Relaxed structures: Fm-3m TaN(100) on Fm-3m NaF(100)

1 cell of TaN(100) on 1 of NaF(100), with [01-1] along [011]; the film is strained by +3.6% and +3.6% in the plane and −1.2% along its normal. The learned potential PET-MAD placed the film on the substrate, for up to three pairs of terminations. DFT then relaxed up to 6 Å on each side of the interface, with the rest of the substrate held and the rest of the film rigid, and the same atoms of each slab alone.

The interface (8 F, 6 N, 8 Na and 6 Ta atoms), relaxed in r2SCAN+rVV10:
28
Lattice="3.2144 0 0 0 3.2144 0 0 0 43.2" pbc="T T F"
F 0.002 3.213 6.939
Na 1.608 1.604 6.976
Na 0.006 0.003 9.25
F 1.615 1.611 9.256
F 0 0 11.544
Na 1.607 1.607 11.544
Na 0 0 13.817
F 1.607 1.607 13.817
F 0 0 16.09
Na 1.607 1.607 16.09
Na 0.007 0.004 18.385
F 1.614 1.611 18.391
F 0.016 0.009 20.679
Na 1.623 1.616 20.694
Na 0.029 0.014 22.959
F 1.637 1.621 23.029
N 0.006 0.017 25.238
Ta 1.649 1.623 25.477
Ta 2.857 0.029 27.424
N 1.254 1.636 27.579
N 3.104 0.024 29.609
Ta 1.535 1.631 29.734
Ta 2.715 0.023 31.788
N 1.085 1.633 31.83
N 3.032 0.031 33.918
Ta 1.415 1.631 34.029
Ta 2.79 0.005 35.973
N 1.207 1.616 36.273

The strained slab of Fm-3m TaN(100) alone (6 N and 6 Ta atoms), relaxed in r2SCAN+rVV10:
12
Lattice="3.2144 0 0 0 3.2144 0 0 0 25.6" pbc="T T F"
N 0.014 0.024 7.231
Ta 1.667 1.628 7.547
Ta 2.951 0.035 9.479
N 1.329 1.644 9.626
N 3.18 0.028 11.659
Ta 1.612 1.636 11.802
Ta 2.795 0.029 13.845
N 1.164 1.638 13.887
N 3.112 0.036 15.975
Ta 1.495 1.636 16.086
Ta 2.87 0.01 18.03
N 1.287 1.621 18.331
